Relaxed structures: Fm-3m LuS(100) on I4/mmm La2O2Te(102)

9 cells of LuS(100) on 2 of La2O2Te(102), with [01-3] along [010]; the film is strained by +3.0% and −3.9% in the plane and +0.3% along its normal. The learned potential PET-MAD placed the film on the substrate, for up to three pairs of terminations. DFT then relaxed up to 6 Å on each side of the interface, with the rest of the substrate held and the rest of the film rigid, and the same atoms of each slab alone.

The interface (44 La, 45 Lu, 44 O, 45 S and 22 Te atoms), relaxed in r2SCAN+rVV10:
200
Lattice="-8.226 0 0 -4.113 -15.4434 0 0 0 44.8" pbc="T T F"
La -6.172 -1.971 6.58
La -2.059 -1.971 6.58
Te -8.226 -4.628 7.032
Te -4.113 -4.628 7.032
O -8.228 -1.03 6.962
O -4.115 -1.03 6.962
O -8.224 -8.489 7.159
O -4.111 -8.489 7.159
La -6.172 -7.511 7.68
La -2.058 -7.511 7.68
La -8.227 -10.581 8.259
La -4.114 -10.581 8.259
Te -10.289 -13.332 8.761
Te -6.176 -13.332 8.761
O -10.283 -9.546 8.818
O -6.17 -9.546 8.818
O -6.17 -1.776 8.796
O -2.057 -1.776 8.796
La -8.227 -0.706 9.338
La -4.114 -0.706 9.338
La -6.171 -3.901 9.918
La -2.058 -3.901 9.918
Te -8.227 -6.716 10.504
Te -4.114 -6.716 10.504
O -8.227 -2.824 10.519
O -4.114 -2.824 10.519
O -8.225 -10.548 10.559
O -4.112 -10.548 10.559
La -10.284 -9.551 11.219
La -6.171 -9.551 11.219
La -8.228 -12.69 11.62
La -4.115 -12.69 11.62
O -10.283 -11.636 12.257
O -6.17 -11.636 12.257
O -6.169 -3.915 12.257
O -2.057 -3.915 12.257
Te -6.17 -0.054 12.257
Te -2.057 -0.054 12.257
La -8.226 -2.903 12.894
La -4.113 -2.903 12.894
La -6.17 -6.022 13.361
La -2.056 -6.022 13.361
O -8.226 -12.732 13.998
O -4.113 -12.732 13.998
Te -8.226 -8.871 13.998
Te -4.113 -8.871 13.998
O -8.226 -5.01 13.998
O -4.113 -5.01 13.998
La -10.283 -11.72 14.634
La -6.169 -11.72 14.634
La -8.226 -14.839 15.101
La -4.113 -14.839 15.101
O -10.283 -13.827 15.738
O -6.169 -13.827 15.738
O -6.169 -6.105 15.738
O -2.056 -6.105 15.738
Te -6.17 -2.245 15.738
Te -2.057 -2.245 15.738
La -8.226 -5.094 16.375
La -4.113 -5.094 16.375
La -10.283 -8.213 16.842
La -6.17 -8.213 16.842
O -8.226 -14.923 17.478
O -4.113 -14.923 17.478
Te -8.226 -11.062 17.478
Te -4.113 -11.062 17.478
O -8.226 -7.201 17.478
O -4.113 -7.201 17.478
La -10.283 -13.911 18.115
La -6.169 -13.911 18.115
La -8.226 -1.586 18.582
La -4.113 -1.586 18.582
O -10.283 -8.296 19.219
O -6.169 -8.296 19.219
Te -6.17 -4.436 19.219
Te -2.057 -4.436 19.219
O -6.17 -0.575 19.219
O -2.057 -0.575 19.219
La -8.223 -7.301 19.859
La -4.118 -7.299 19.869
La -10.29 -10.381 20.474
La -6.166 -10.394 20.468
O -4.11 -1.654 20.939
O -8.248 -1.646 20.914
Te -4.038 -13.169 20.97
O -8.223 -9.364 21.065
O -4.119 -9.361 21.091
Te -8.192 -13.187 21.207
La -6.19 -0.673 21.586
La -2.077 -0.571 21.574
La -8.247 -3.86 21.802
La -4.06 -3.865 21.907
O -6.275 -2.904 22.461
O -1.949 -2.781 22.529
Te -6.206 -6.556 22.715
Te -2.03 -6.615 22.732
O -10.253 -10.375 22.937
O -6.205 -10.335 22.897
La -8.267 -9.177 23.413
La -4.152 -9.176 23.477
La -10.436 -12.503 24.021
O -3.983 -3.878 24.154
Te -4.66 -14.986 24.433
La -6.254 -12.13 24.357
Te -4.694 -0.351 24.524
La -6.059 -3.225 24.738
La -2.095 -2.774 24.795
O -3.964 -11.095 24.932
O -8.463 -12.059 25.078
O -8.285 -3.677 25.259
Lu -3.661 -10.685 27.023
S -4.313 -8.079 27.094
Lu -8.629 -12.283 27.21
S -9.37 -9.713 27.181
S -7.546 -6.429 27.249
S -11.097 -13.208 27.25
S -6.104 -11.579 27.342
S -2.597 -4.561 27.314
Lu -6.815 -8.967 27.389
Lu -8.23 -3.899 27.392
Lu -6.326 -0.331 27.423
S -7.919 -14.816 27.528
Lu -5.356 -14.175 27.454
Lu -10.071 -7.155 27.5
S -5.725 -2.969 27.524
S -0.697 -1.32 27.462
Lu -5.056 -5.591 27.593
Lu -3.3 -1.919 27.708
Lu -11.153 -13.198 30.009
S -8.654 -12.314 30.023
Lu -6.136 -11.508 30.026
S -3.631 -10.631 29.953
Lu -9.356 -9.737 29.968
S -6.832 -8.95 30.028
Lu -4.335 -8.053 29.951
Lu -7.526 -6.395 30.007
Lu -2.525 -4.646 30.029
Lu -7.951 -14.898 30.122
S -5.435 -14.064 30.093
S -10.051 -7.2 30.077
S -5.036 -5.493 30.14
S -8.233 -3.795 30.098
Lu -5.706 -2.921 30.1
Lu -0.677 -1.197 30.09
S -6.375 -0.327 30.079
S -3.189 -2.06 30.194
S -7.98 -14.919 32.744
Lu -5.467 -14.061 32.744
S -11.179 -13.203 32.744
Lu -8.666 -12.345 32.744
S -6.152 -11.487 32.744
Lu -3.639 -10.629 32.744
S -9.351 -9.771 32.744
Lu -6.838 -8.913 32.744
S -4.324 -8.055 32.744
Lu -10.037 -7.197 32.744
S -7.523 -6.339 32.744
Lu -5.01 -5.481 32.744
S -2.496 -4.623 32.744
Lu -8.209 -3.765 32.744
S -5.695 -2.907 32.744
Lu -3.182 -2.049 32.744
S -0.668 -1.191 32.744
Lu -6.381 -0.334 32.744
Lu -7.98 -14.918 35.445
S -5.467 -14.06 35.381
Lu -11.179 -13.203 35.445
S -8.666 -12.344 35.381
Lu -6.152 -11.486 35.445
S -3.639 -10.628 35.381
Lu -9.351 -9.771 35.445
S -6.838 -8.912 35.381
Lu -4.324 -8.055 35.445
S -10.037 -7.196 35.381
Lu -7.523 -6.339 35.445
S -5.01 -5.48 35.381
Lu -2.496 -4.623 35.445
S -8.209 -3.764 35.381
Lu -5.695 -2.907 35.445
S -3.182 -2.048 35.381
Lu -0.668 -1.191 35.445
S -6.381 -0.333 35.381
Lu -5.464 -14.062 37.945
Lu -8.663 -12.346 37.945
Lu -3.636 -10.63 37.945
Lu -6.835 -8.915 37.945
Lu -10.034 -7.199 37.945
Lu -5.007 -5.483 37.945
Lu -8.206 -3.767 37.945
Lu -3.179 -2.051 37.945
Lu -6.378 -0.335 37.945
S -7.976 -14.92 38.266
S -11.175 -13.204 38.266
S -6.148 -11.488 38.266
S -9.347 -9.772 38.266
S -4.32 -8.056 38.266
S -7.519 -6.34 38.266
S -2.492 -4.624 38.266
S -5.691 -2.908 38.266
S -0.664 -1.192 38.266

The strained slab of Fm-3m LuS(100) alone (45 Lu and 45 S atoms), relaxed in r2SCAN+rVV10:
90
Lattice="-8.226 0 0 -4.113 -15.4434 0 0 0 25.6" pbc="T T F"
S -8.017 -14.87 7.279
S -11.216 -13.154 7.279
S -6.189 -11.438 7.279
S -9.388 -9.722 7.279
S -4.361 -8.006 7.279
S -7.56 -6.29 7.279
S -2.533 -4.574 7.279
S -5.732 -2.858 7.279
S -0.705 -1.143 7.279
Lu -5.504 -14.012 7.651
Lu -8.703 -12.296 7.651
Lu -3.676 -10.58 7.651
Lu -6.875 -8.864 7.651
Lu -10.074 -7.148 7.651
Lu -5.047 -5.433 7.651
Lu -8.246 -3.716 7.651
Lu -3.219 -2.001 7.651
Lu -6.418 -0.285 7.651
Lu -8.017 -14.869 10.05
Lu -11.216 -13.153 10.05
Lu -6.189 -11.437 10.05
Lu -9.388 -9.721 10.05
Lu -4.361 -8.005 10.05
Lu -7.56 -6.29 10.05
Lu -2.533 -4.574 10.05
Lu -5.732 -2.858 10.05
Lu -0.705 -1.142 10.05
S -5.504 -14.011 10.193
S -8.703 -12.295 10.193
S -3.676 -10.579 10.193
S -6.875 -8.863 10.193
S -10.074 -7.147 10.193
S -5.047 -5.431 10.193
S -8.246 -3.716 10.193
S -3.219 -2 10.193
S -6.418 -0.284 10.193
S -8.017 -14.868 12.802
Lu -5.504 -14.011 12.802
S -11.216 -13.153 12.802
Lu -8.703 -12.295 12.802
S -6.189 -11.437 12.802
Lu -3.676 -10.579 12.802
S -9.388 -9.721 12.802
Lu -6.875 -8.863 12.802
S -4.361 -8.005 12.802
Lu -10.074 -7.147 12.802
S -7.56 -6.289 12.802
Lu -5.047 -5.431 12.802
S -2.533 -4.573 12.802
Lu -8.246 -3.715 12.802
S -5.732 -2.857 12.802
Lu -3.219 -1.999 12.802
S -0.705 -1.141 12.802
Lu -6.418 -0.283 12.802
S -5.504 -14.01 15.439
S -8.703 -12.294 15.439
S -3.676 -10.578 15.439
S -6.875 -8.862 15.439
S -10.074 -7.146 15.439
S -5.047 -5.43 15.439
S -8.246 -3.714 15.439
S -3.219 -1.998 15.439
S -6.418 -0.282 15.439
Lu -8.017 -14.868 15.503
Lu -11.216 -13.152 15.503
Lu -6.189 -11.436 15.503
Lu -9.388 -9.72 15.503
Lu -4.361 -8.004 15.503
Lu -7.56 -6.288 15.503
Lu -2.533 -4.572 15.503
Lu -5.732 -2.856 15.503
Lu -0.705 -1.141 15.503
Lu -5.501 -14.012 18.003
Lu -8.7 -12.296 18.003
Lu -3.673 -10.58 18.003
Lu -6.872 -8.864 18.003
Lu -10.071 -7.148 18.003
Lu -5.044 -5.432 18.003
Lu -8.243 -3.716 18.003
Lu -3.216 -2 18.003
Lu -6.415 -0.284 18.003
S -8.013 -14.869 18.323
S -11.212 -13.153 18.323
S -6.185 -11.437 18.323
S -9.384 -9.721 18.323
S -4.357 -8.005 18.323
S -7.556 -6.29 18.323
S -2.529 -4.574 18.323
S -5.728 -2.858 18.323
S -0.701 -1.142 18.323
